Relaxed surfaces of CdHg2Se2S (Cm)

Miller indices refer to the conventional cell with roughly a = 14.2 Å, b = 4.3 Å, c = 6.0 Å, beta = 115.2°. A slab's termination, or an adsorbate's site, needn't be the most stable one. Unless it was free, the lattice is the bulk crystal's, which may come from another functional.

A (100) slab (2 Cd, 4 Hg, 2 S and 4 Se atoms), relaxed in r2SCAN+rVV10 with the first 4 atoms held:
12
Lattice="4.2795 0 0 0 6.0362 0 0 0 25.145" pbc="T T F"
Se 2.14 1.516 11.46
Hg 0 5.982 11.54
Hg 2.14 3.085 13.605
S 0 4.507 13.616
S 2.14 1.54 7.073
Hg 0 0.458 7.701
Cd 2.14 2.919 9.182
Se 0 4.451 9.348
Se 2.14 1.392 15.66
Cd 0 5.88 15.785
Hg 2.14 3.363 17.351
Se 0 4.608 18.087

A (100) slab (2 Cd, 4 Hg, 2 S and 4 Se atoms), relaxed in r2SCAN+rVV10 with the first 4 atoms held:
12
Lattice="4.2795 0 0 0 6.0362 0 0 0 25.0651" pbc="T T F"
Cd 2.14 2.976 11.398
Se 0 4.51 11.46
Se 2.14 1.516 13.605
Hg 0 5.982 13.685
Se 0 4.599 6.983
Hg 2.14 3.364 7.788
Hg 0 6.001 9.208
S 2.14 1.442 9.376
S 0 4.443 15.724
Hg 2.14 2.966 15.884
Cd 0 0.334 17.29
Se 2.14 1.546 18.09

A (310) slab (10 Cd, 20 Hg, 10 S and 20 Se atoms), relaxed in r2SCAN+rVV10 with the first 30 atoms held:
60
Lattice="6.0362 0 0 -0.0151 18.1504 0 0 0 29.61" pbc="T T F"
S 1.496 1.519 11.788
Se 4.51 4.527 11.771
Se 1.516 7.556 11.776
S 4.507 10.594 11.788
Se 1.484 13.602 11.771
Se 4.527 16.632 11.776
Cd 2.976 2.97 13.24
Cd 5.987 12.045 13.24
Hg 5.982 6.099 13.345
Hg 3.085 9.073 13.293
Hg 2.957 15.174 13.345
Hg 0.059 18.148 13.293
Se 4.51 1.5 14.796
Se 1.516 4.529 14.801
S 4.507 7.567 14.813
Se 1.484 10.575 14.796
Se 4.527 13.605 14.801
S 1.481 16.642 14.813
Hg 3.085 6.046 16.318
Cd 5.987 9.018 16.265
Hg 0.059 15.121 16.318
Cd 2.961 18.093 16.265
Hg 5.982 3.072 16.37
Hg 2.957 12.147 16.37
Se 1.516 1.502 17.826
S 4.507 4.54 17.838
Se 1.484 7.548 17.821
Se 4.527 10.578 17.826
S 1.481 13.615 17.838
Se 4.495 16.623 17.821
Cd 5.977 0.011 8.541
Hg 6.028 6.024 8.543
Hg -0.006 12.088 8.527
Se 4.296 7.747 8.621
Se 1.71 10.355 8.634
Se 1.672 16.44 8.649
Se 4.284 1.786 8.656
S 1.649 4.385 8.734
S 4.376 13.723 8.744
Cd 2.991 6.009 10.204
Cd 5.996 15.089 10.198
Hg 2.975 0.045 10.262
Hg 0.053 2.985 10.254
Hg 5.965 9.1 10.283
Hg 3.031 12.058 10.254
Cd 5.996 5.984 19.325
Cd 2.956 15.081 19.32
Hg 6.032 0.007 19.411
Hg 3.072 3.042 19.359
Hg 2.987 9.068 19.423
Hg 0.02 12.119 19.365
S 4.68 1.676 20.882
Se 1.261 4.28 20.948
S 1.319 10.435 20.863
Se 4.697 13.825 20.944
Se 4.734 7.718 20.971
Cd 3.001 12.061 21.032
Se 1.317 16.42 20.992
Hg 3.047 0.01 21.072
Hg 2.983 6.013 21.117

A (010) slab (5 Cd, 10 Hg, 5 S and 10 Se atoms), relaxed in r2SCAN+rVV10:
30
Lattice="6.0362 0 0 -0.0151 12.8302 0 0 0 22.9389" pbc="T T F"
Se 4.562 2.18 6.907
Se 4.469 6.37 6.993
S 4.5 10.719 7.083
Hg 5.601 8.579 7.686
Cd 5.677 12.812 7.67
Hg 5.811 4.306 7.795
Hg 3.178 2.186 9.118
Cd 3.096 6.356 9.248
Se 1.614 8.555 9.326
Hg 3.216 10.701 9.259
Se 1.616 0.009 9.351
S 1.656 4.26 9.406
Se 4.539 2.106 11.469
Hg 0.105 4.203 11.469
Se 4.581 6.387 11.469
Hg 0.038 8.612 11.469
S 4.581 10.705 11.469
Cd 0.033 12.779 11.469
S 1.656 4.26 13.533
Se 1.616 0.009 13.588
Se 1.614 8.555 13.612
Cd 3.096 6.356 13.691
Hg 3.216 10.701 13.68
Hg 3.178 2.186 13.821
Hg 5.811 4.306 15.144
Hg 5.601 8.579 15.253
Cd 5.677 12.812 15.269
Se 4.469 6.37 15.946
S 4.5 10.719 15.856
Se 4.562 2.18 16.031

A (112) slab (5 Cd, 10 Hg, 5 S and 10 Se atoms), relaxed in r2SCAN+rVV10 with the first 6 atoms held:
30
Lattice="7.4024 0 0 0.0191 10.4733 0 0 0 23.0536" pbc="T T F"
Cd 7.325 0.02 11.545
S 4.944 0.877 11.521
Se 2.478 4.354 11.548
Hg 2.527 7.007 11.465
Se 7.403 7.861 11.532
Hg 4.975 3.445 11.589
Se 4.825 0.827 7.016
Se 7.339 7.751 7.04
S 2.519 4.442 7.143
Cd 4.614 3.284 7.779
Hg 7.093 10.223 7.756
Hg 2.197 6.831 7.852
Hg 1.373 3.547 9.175
Hg 3.826 0.045 9.316
Cd 6.183 7.037 9.306
Se 1.28 0.897 9.446
Se 6.246 4.393 9.44
S 3.798 7.923 9.427
Se 1.252 0.907 13.649
S 6.243 4.387 13.629
Se 3.805 7.933 13.618
Hg 3.826 0.154 13.746
Cd 1.241 3.544 13.797
Hg 6.279 6.951 13.834
Hg 4.639 3.362 15.242
Cd 2.167 6.811 15.254
Hg 7.073 10.16 15.334
S 7.395 7.784 15.938
Se 4.874 0.884 16.037
Se 2.39 4.357 16.021

A (51-2) slab (5 Cd, 10 Hg, 5 S and 10 Se atoms), relaxed in r2SCAN+rVV10 with the first 6 atoms held:
30
Lattice="7.4085 0 0 -0.0068 10.4733 0 0 0 23.0406" pbc="T T F"
Hg 0.085 0.036 11.529
S 2.485 0.888 11.523
Se 4.932 4.38 11.51
Cd 4.887 7.013 11.461
Se 7.394 7.856 11.532
Hg 2.438 3.456 11.579
Se 2.558 0.779 7.012
Se 0.018 7.783 6.985
S 4.986 4.397 7.174
Hg 2.879 3.238 7.748
Cd 0.277 10.242 7.733
Hg 5.185 6.786 7.847
Hg 1.174 7.07 9.233
Hg 3.56 0.017 9.317
Cd 6.122 3.545 9.257
Se 6.106 0.907 9.41
Se 1.207 4.392 9.409
S 3.624 7.904 9.441
S 1.163 4.38 13.623
Se 3.609 7.919 13.589
Cd 3.643 0.097 13.68
Se 6.158 0.926 13.654
Hg 6.098 3.596 13.835
Hg 1.126 6.937 13.816
Cd 2.729 3.343 15.238
Hg 5.26 6.829 15.263
Hg 0.388 10.176 15.304
S 0.036 7.804 15.925
Se 2.594 0.868 15.968
Se 4.959 4.379 16.062
